Relaxed surfaces of CB4 (Cmc21)

Miller indices refer to the conventional cell with roughly a = 5.6 Å, b = 8.8 Å, c = 8.8 Å. A slab's termination, or an adsorbate's site, needn't be the most stable one. Unless it was free, the lattice is the bulk crystal's, which may come from another functional.

A (201) slab (96 B and 24 C atoms), relaxed in r2SCAN with the first 45 atoms held:
120
Lattice="8.7376 0 0 4.3688 9.282 0 0 0 23.9112" pbc="T T F"
B 6.599 5.572 9.976
C 8.335 5.554 9.971
B 8.511 8.695 10.019
B 11.465 8.72 10.027
C 3.087 5.835 10.06
B 4.415 6.337 10.219
B 8.964 3.932 10.404
B 6.01 3.957 10.412
C 5.74 6.835 10.377
B 9.102 6.99 10.426
B 10.902 7.08 10.455
B 7.457 2.948 10.632
B 3.089 2.957 10.604
B 3.105 4.625 11.118
B 7.474 4.608 11.173
C 4.771 0.489 11.309
B 6.508 0.507 11.314
C 1.282 0.769 11.398
B 4.596 3.629 11.357
B 10.379 3.654 11.365
B 8.692 1.272 11.557
C 7.367 1.769 11.715
B 8.511 8.148 11.741
B 11.465 8.173 11.75
B 4.005 1.924 11.764
B 2.204 2.015 11.793
B 5.649 7.174 11.942
B 10.018 7.165 11.97
B 5.632 8.842 12.456
B 10.001 8.824 12.511
C 3.967 4.705 12.646
B 2.23 4.723 12.652
C 7.455 4.986 12.735
B 4.142 7.846 12.695
B 7.097 7.871 12.702
B 8.784 5.488 12.895
B 1.641 3.108 13.088
B 4.596 3.083 13.079
C 10.108 5.986 13.053
B 4.733 6.141 13.102
B 6.533 6.231 13.131
B 3.089 2.099 13.307
B 7.457 2.108 13.28
B 3.105 3.759 13.849
B 7.474 3.776 13.794
B 5.427 8.933 6.762
B 1.074 1.167 7.247
B 11.024 6.522 7.332
B 8.908 7.349 7.315
B 2.391 0.288 7.368
C 3.895 6.471 7.447
B 8.293 0.267 7.476
C 7.606 6.789 7.459
B 6.551 0.184 7.613
C 10.237 7.979 7.591
B 10.366 4.943 7.71
B 6.563 7.897 7.714
B 4.582 5.186 7.841
B 4.666 7.804 7.771
B 2.785 3.897 8.102
B 7.498 3.899 8.144
B 7.518 5.576 8.393
C 5.772 1.42 8.522
B 2.135 1.399 8.642
B 4.439 2.002 8.624
B 6 4.547 8.6
B 3.076 5.479 8.552
C 9.109 1.399 8.711
B 8.999 4.538 8.663
C 3.119 2.612 8.95
B 6.537 2.805 9.04
B 8.379 2.786 9.113
B 7.099 9.039 9.061
B 12.902 9.008 9.136
B 10.018 8.013 9.239
B 5.667 8.027 9.292
B 1.282 0.413 9.849
B 5.614 0.396 9.805
B 6.019 2.794 14.043
B 8.961 2.787 13.972
C 4.794 8.925 13.987
B 6.523 8.927 13.984
C 10.034 9.229 14.068
B 4.325 0.433 14.363
C 2.972 0.932 14.372
B 8.433 1.071 14.439
B 4.167 7.295 14.446
B 7.103 7.302 14.444
B 6.632 1.154 14.485
B 10.014 6.288 14.605
B 5.621 6.275 14.701
B 10.074 7.986 15.063
C 8.31 3.914 15.249
B 5.664 7.976 15.224
B 6.511 3.905 15.328
B 8.573 7.078 15.348
C 2.942 3.976 15.424
B 11.52 7.001 15.423
B 9.109 2.331 15.697
C 5.535 5.039 15.659
B 6.111 2.234 15.822
B 9.126 5.246 15.761
B 10.886 5.291 15.797
B 3.164 1.303 15.934
B 4.319 4.375 16.008
B 7.581 1.214 16.058
B 1.951 2.686 16.205
B 7.579 2.912 16.244
C 9.157 8.17 16.502
B 3.443 2.877 16.631
B 4.731 1.838 16.716
B 10.857 8.129 16.653
C 5.759 8.5 16.735
B 4.18 0.299 16.964
B 11.066 6.439 17.042
B 6.97 9.192 17.02
C 11.83 9.244 16.989
B 9.942 5.361 17.248
B 9.363 6.82 17.2
B 4.425 8.8 17.157

A (111) slab (72 B and 18 C atoms), relaxed in r2SCAN with the first 30 atoms held:
90
Lattice="5.193 0 0 2.1577 10.0293 0 0 0 25.2386" pbc="T T F"
C 0.338 1.341 10.757
C 4.829 7.787 10.928
B 2.455 9.603 11.06
B 1.837 0.517 11.155
B 3.714 6.989 11.313
B 3.349 3.362 11.514
B 4.895 4.307 11.587
C 2.597 6.186 11.699
B 4.887 2.474 11.832
B 3.356 4.911 12.318
B 5.503 7.916 12.377
B 6.999 8.87 12.489
C 2.596 0.712 12.559
B 3.372 2.099 12.735
B 1.821 7.104 12.754
B 5.872 3.591 12.928
B 2.41 3.579 13.008
C 4.855 5.038 13.224
B 5.482 9.457 13.196
B 1.479 0.839 13.441
B 4.883 2.238 13.619
B 5.499 6.562 13.568
B 2.783 8.154 13.831
B 4.514 8.094 13.886
B 3.394 4.613 14.061
B 6.992 9.604 14.104
C 0.364 0.962 14.319
B 3.387 2.862 14.349
B 4.904 3.776 14.444
B 1.844 6.792 14.482
B 5.73 9.628 6.924
C 4.354 0.798 6.96
B 4.18 2.355 7.149
C 2.788 3.341 7.132
B 2.208 2.075 7.341
B 5.719 5.6 7.434
B 1.878 6.445 7.603
C 4.985 8.557 7.583
B 2.006 4.686 7.732
B 5.576 7.206 8.112
B 0.16 0.203 8.186
B 1.699 0.992 8.398
C 4.892 2.905 8.419
B 3.95 9.313 8.506
B 5.58 4.301 8.562
B 3.44 3.102 8.806
B 2.906 5.841 8.816
B 4.633 5.827 8.793
C 1.854 7.293 9.085
B 5.493 1.674 9.152
B 2.447 8.81 9.364
B 1.879 4.453 9.527
B 2.767 0.331 9.676
B 4.485 0.291 9.754
B 5.577 6.863 9.895
B 1.827 1.803 9.973
C 2.611 3.172 10.095
B 5.562 5.106 10.17
B 1.881 6.013 10.295
B 3.979 9.011 10.296
C 5.53 9.141 14.954
C 2.735 5.596 15.092
B 5.515 7.396 15.241
B 1.851 8.33 15.362
B 1.607 4.821 15.451
B 1.159 1.142 15.7
B 2.714 2.072 15.753
C 5.686 3.989 15.761
B 2.695 0.241 16.049
B 1.188 2.746 16.418
B 3.452 5.698 16.516
B 4.921 6.632 16.665
B 4.942 4.894 16.818
C 2.56 8.504 16.815
B 3.292 9.915 16.974
B 3.653 1.406 17.122
B 5.357 1.446 17.169
C 2.688 2.897 17.32
B 3.345 7.176 17.425
B 3.494 4.3 17.716
B 6.69 8.532 17.828
B 2.664 0.081 17.943
B 2.498 5.775 18.012
B 5.932 5.823 17.99
B 1.029 2.663 18.193
B 4.893 7.37 18.272
B 1.196 0.922 18.389
B 5.166 4.157 18.356
B 2.569 1.758 18.455
C 5.447 8.754 18.496

A (011) slab (96 B and 24 C atoms), relaxed in r2SCAN with the first 45 atoms held:
120
Lattice="5.6147 0 0 0 12.4346 0 0 0 25.5854" pbc="T T F"
B 1.375 5.945 10.634
B 4.24 5.945 10.634
B 2.807 1.551 10.723
B 0 7.833 10.658
B 1.389 9.638 10.706
B 4.226 9.638 10.706
B 2.807 8.543 10.913
B 1.903 4.311 11.078
B 3.711 4.311 11.078
C 0 6.524 11.233
B 0 1.814 11.431
B 2.807 5.727 11.648
B 2.807 11.88 11.713
B 1.375 10.868 11.944
B 4.24 10.868 11.944
C 2.807 0.991 12.033
B 0.904 3.298 12.066
B 4.711 3.298 12.066
B 1.904 9.197 12.389
B 3.711 9.197 12.389
B 1.418 1.622 12.528
B 4.196 1.622 12.528
C 0 11.474 12.517
B 0 0.617 12.779
B 0 6.806 12.807
C 2.807 10.646 12.936
C 2.807 6.065 13.191
B 0.904 8.222 13.413
B 4.711 8.222 13.413
C 0 3.864 13.508
B 1.432 2.875 13.743
B 4.182 2.875 13.743
B 2.807 4.763 13.766
B 1.418 6.568 13.815
B 4.196 6.568 13.815
B 0 10.915 13.832
B 0 5.474 14.021
B 0.904 1.241 14.187
B 4.711 1.241 14.187
C 2.807 3.455 14.341
B 2.807 11.179 14.539
B 0 2.657 14.757
B 0 8.81 14.822
B 1.432 7.798 15.053
B 4.182 7.798 15.053
B 0 1.828 6.721
C 2.807 12.323 7.004
B 1.479 2.358 7.234
B 4.135 2.358 7.234
C 2.807 3.28 7.243
B 2.807 10.95 7.287
B 1.422 0.424 7.487
B 4.193 0.424 7.487
C 0 9.984 7.509
B 1.316 9.092 7.574
B 4.299 9.092 7.574
B 0 11.682 7.836
C 2.807 9.608 7.897
B 0.855 7.368 8.014
B 4.76 7.368 8.014
B 0 2.942 8.142
B 0 5.889 8.055
B 2.807 4.654 8.324
C 0 4.429 8.645
B 0 8.754 8.678
B 1.405 1.644 8.845
B 4.21 1.644 8.845
B 1.925 6.296 8.907
B 3.69 6.296 8.907
B 0.869 12.342 9.251
B 4.745 12.342 9.251
B 1.387 4.699 9.408
B 4.228 4.699 9.408
C 2.807 2.128 9.46
B 2.807 9.888 9.61
B 2.807 3.669 9.739
C 0 1.31 9.818
C 0 9.146 10.179
B 1.907 11.319 10.262
B 3.707 11.319 10.262
C 2.807 6.932 10.389
C 0 10.355 15.144
B 1.902 0.23 15.156
B 3.713 0.23 15.156
B 0.91 6.111 15.477
B 4.705 6.111 15.477
B 1.376 10.998 15.643
B 4.239 10.998 15.643
C 2.807 8.354 15.761
B 2.807 3.777 15.9
B 2.807 9.962 15.904
C 0 7.516 15.955
C 0 2.996 16.277
C 2.807 0.814 16.578
B 1.89 5.175 16.562
B 3.724 5.175 16.562
B 1.362 3.484 16.899
B 4.252 3.484 16.899
B 1.315 12.275 16.869
B 4.3 12.275 16.869
B 0 1.758 17.017
B 2.807 2.437 17.04
B 2.807 8.021 17.255
B 1.873 10.618 17.329
B 3.741 10.618 17.329
C 0 0.43 17.411
B 0 7.98 17.46
B 2.807 11.966 17.626
B 2.807 5.649 17.996
B 0.893 9.443 18.063
B 4.722 9.443 18.063
B 1.292 4.697 18.218
B 4.323 4.697 18.218
B 2.008 3.157 18.491
B 3.606 3.157 18.491
C 2.807 7.135 18.511
B 1.437 7.906 18.504
B 4.178 7.906 18.504
C 0 5.397 18.648
B 0 6.885 18.72

A (100) slab (96 B and 24 C atoms), relaxed in r2SCAN with the first 42 atoms held:
120
Lattice="8.7376 0 0 0 8.8473 0 0 0 23.5059" pbc="T T F"
B 7.097 0.014 10.301
B 1.641 4.438 10.301
B 4.596 4.411 10.301
B 4.142 8.835 10.301
B 1.264 0.865 10.772
B 5.632 0.865 10.83
B 3.089 3.543 10.816
B 7.457 3.543 10.786
B 3.105 5.289 10.83
B 7.474 5.289 10.772
B 1.28 7.967 10.786
B 5.649 7.967 10.816
B 2.728 0.014 11.301
B 0.227 4.411 11.301
B 6.01 4.438 11.301
B 8.511 8.835 11.301
C 0.402 1.404 12.205
B 2.139 1.422 12.205
C 5.651 1.698 12.205
B 4.323 2.225 12.205
C 2.998 2.747 12.205
B 8.373 2.91 12.205
B 6.573 3.004 12.205
B 6.599 5.846 12.205
C 8.335 5.827 12.205
C 3.087 6.122 12.205
B 4.415 6.649 12.205
C 5.74 7.171 12.205
B 0.364 7.333 12.205
B 2.165 7.428 12.205
B 2.728 0.014 13.109
B 0.227 4.411 13.108
B 6.01 4.438 13.109
B 8.511 8.835 13.108
B 1.264 0.865 13.637
B 5.632 0.865 13.58
B 3.089 3.543 13.594
B 7.457 3.543 13.623
B 3.105 5.289 13.58
B 7.474 5.289 13.637
B 1.28 7.967 13.623
B 5.649 7.967 13.594
B 4.313 2.23 6.16
B 4.424 6.653 6.16
B 1.949 1.436 6.648
C 3.002 2.564 6.598
B 6.788 5.86 6.648
C 5.736 6.987 6.598
C 5.604 1.871 6.683
B 6.459 3.102 6.735
C 3.134 6.294 6.683
B 2.278 7.526 6.735
C 0.352 1.391 6.778
B 8.212 2.643 6.833
C 8.385 5.815 6.778
B 0.526 7.066 6.833
B 2.699 0.101 7.54
B 8.533 0.105 7.548
B 0.204 4.528 7.548
B 6.038 4.524 7.54
B 5.643 0.867 7.902
B 3.088 3.517 7.899
B 3.094 5.29 7.902
B 5.649 7.94 7.899
B 7.505 3.619 8.086
B 1.232 8.043 8.086
B 1.272 0.881 8.154
B 7.466 5.305 8.154
B 4.14 0.007 8.465
B 7.087 0.007 8.462
B 1.651 4.431 8.462
B 4.597 4.431 8.465
C 4.77 1.405 9.382
B 6.496 1.411 9.379
B 8.712 2.225 9.445
C 7.378 2.721 9.411
B 4.016 2.914 9.37
B 2.223 3.021 9.389
B 2.241 5.835 9.379
C 3.967 5.829 9.382
B 0.026 6.648 9.445
C 1.359 7.145 9.411
B 4.722 7.338 9.37
B 6.515 7.444 9.389
C 1.308 1.732 9.471
C 7.429 6.155 9.471
B 4.141 0.007 13.993
B 4.596 4.431 13.993
B 1.66 4.42 14.129
B 7.077 8.843 14.129
C 4.782 1.466 14.916
B 4.125 2.956 14.947
C 3.955 5.889 14.916
B 4.612 7.379 14.947
B 6.505 1.426 15.033
C 7.441 2.68 15.027
B 2.233 5.849 15.033
C 1.297 7.103 15.027
C 1.451 1.659 15.095
B 2.348 2.986 15.076
C 7.286 6.082 15.095
B 6.389 7.41 15.076
B 3.973 0.119 15.735
B 4.765 4.542 15.735
B 0.064 2.383 15.773
B 8.674 6.806 15.773
B 2.347 0.53 16.014
B 1.89 4.39 15.97
B 6.391 4.954 16.014
B 6.847 8.814 15.97
B 7.655 3.695 16.2
B 1.083 8.118 16.2
B 5.433 0.824 16.307
B 3.305 5.248 16.307
B 0.794 0.853 16.425
B 3.386 3.65 16.357
B 7.944 5.277 16.425
B 5.351 8.074 16.357
B 0.406 4.193 16.559
B 8.332 8.617 16.559

A (113) slab (120 B and 30 C atoms), relaxed in r2SCAN with the first 55 atoms held:
150
Lattice="5.193 0 0 1.2802 16.7057 0 0 0 25.6061" pbc="T T F"
B 3.964 5.91 10.688
C 1.645 10.843 10.83
B 0.97 12.298 10.86
B 1.959 13.816 10.936
B 3.69 13.765 10.999
B 4.636 15.264 11.066
B 3.714 0.86 11.232
C 3.877 16.678 11.165
C 4.829 1.744 11.296
B 4.001 3.115 11.378
B 1.479 4.541 11.511
B 4.941 4.62 11.493
B 2.447 6.066 11.593
C 1.719 7.497 11.682
B 4.667 12.475 11.804
B 4.009 9.387 11.93
C 6.135 14.922 11.914
B 2.472 10.315 12.098
B 2.455 3.252 12.317
B 6.184 13.219 12.342
B 4.674 14.135 12.427
B 1.821 0.241 12.537
B 3.957 5.741 12.454
B 0.601 7.167 12.509
B 2.494 8.612 12.526
B 0.31 1.133 12.616
B 4.018 11.098 12.632
B 3.995 4.022 12.869
C 2.496 4.934 12.935
B 1.586 16.071 12.973
B 1.806 1.904 13.189
C 4.68 6.836 13.331
B 4.005 8.291 13.362
B 4.995 9.809 13.437
B 1.532 9.758 13.5
B 2.478 11.257 13.567
C 1.719 12.671 13.667
B 2.837 13.559 13.734
C 3.951 14.443 13.797
B 3.124 15.814 13.88
B 4.514 0.534 14.013
B 2.783 0.613 13.995
B 0.289 2.06 14.095
C 4.754 3.491 14.183
B 2.509 8.468 14.306
B 1.851 5.381 14.432
C 3.977 10.915 14.416
B 5.507 6.308 14.6
B 4.027 9.213 14.844
B 1.578 15.95 14.818
B 2.516 10.129 14.929
B 1.799 1.734 14.955
B 3.637 3.161 15.011
B 5.53 4.605 15.028
B 6.136 12.94 15.039
C 6.287 15.331 6.615
B 4.085 4.644 7.011
B 1.862 0.761 7.13
B 0.503 1.57 7.173
B 1.418 14.053 7.151
B 5.023 15.133 7.217
B 3.089 3.575 7.468
B 1.696 16.584 7.491
C 4.196 6.05 7.573
B 0.885 8.307 7.667
B 4.693 9.104 7.703
B 1.783 11.348 7.652
B 1.961 2.387 7.774
B 2.795 5.388 7.82
B 3.277 11.944 7.78
B 3.235 13.554 7.78
B 4.668 7.444 8.08
B 0.943 9.953 8.147
C 1.653 12.93 8.084
C 3.927 14.853 8.171
B 5.303 5.106 8.307
B 3.179 16.248 8.364
B 2.889 1.046 8.491
B 4.611 0.994 8.451
B 0.326 2.525 8.568
C 4.59 3.762 8.576
C 1.555 5.654 8.698
B 1.045 7.147 8.9
B 1.966 8.648 8.984
B 3.665 8.574 9.032
B 4.627 10.094 9.094
C 3.919 11.494 9.207
B 1.664 16.415 9.296
C 1.812 2.186 9.497
B 6.167 13.411 9.499
B 4.648 14.314 9.577
B 1.876 0.479 9.857
B 0.374 1.387 9.927
B 4.644 7.317 9.888
B 3.942 4.227 10.001
B 0.95 9.764 9.955
B 2.79 11.156 10.028
B 4.659 12.621 10.042
B 2.378 5.102 10.07
B 6.177 15.095 10.145
B 1.004 8.057 10.371
C 4.684 8.947 10.444
B 2.438 3.355 10.508
B 1.871 7.08 15.126
B 4.626 13.829 15.122
B 1.829 0.009 15.401
C 0.323 0.908 15.409
B 4.61 12.044 15.46
B 6.112 14.63 15.704
C 2.488 2.85 15.794
B 1.849 4.306 15.862
B 2.851 5.805 15.951
B 4.577 5.76 16.029
B 5.54 7.251 16.069
C 4.803 8.675 16.117
B 5.918 9.564 16.265
C 1.836 10.458 16.302
B 0.969 11.778 16.384
B 3.613 13.211 16.494
B 1.91 13.334 16.533
B 4.558 14.77 16.607
B 4.844 1.372 16.845
B 0.368 4.471 16.815
C 3.798 16.161 16.754
C 1.85 6.912 16.915
B 3.372 2.297 16.994
B 4.556 11.92 17.323
B 1.883 5.21 17.397
B 3.323 0.644 17.548
B 5.578 6.133 17.487
B 4.015 8.95 17.469
B 6.062 14.468 17.509
B 4.944 3.063 17.559
B 2.561 9.878 17.615
B 5.962 12.807 17.723
B 2.732 15.943 17.732
C 4.671 13.551 17.785
B 2.536 8.06 17.907
B 4.862 0.326 18.283
B 0.659 1.85 18.274
B 2.343 1.795 18.28
B 3.99 10.559 18.267
C 1.477 15.648 18.336
B 3.426 3.358 18.352
C 2.77 4.668 18.595
B 4.097 7.812 18.728
C 4.761 6.502 18.797
B 1.489 9.1 18.754
B 5.057 9.428 18.854
B 3.749 5.552 19.126
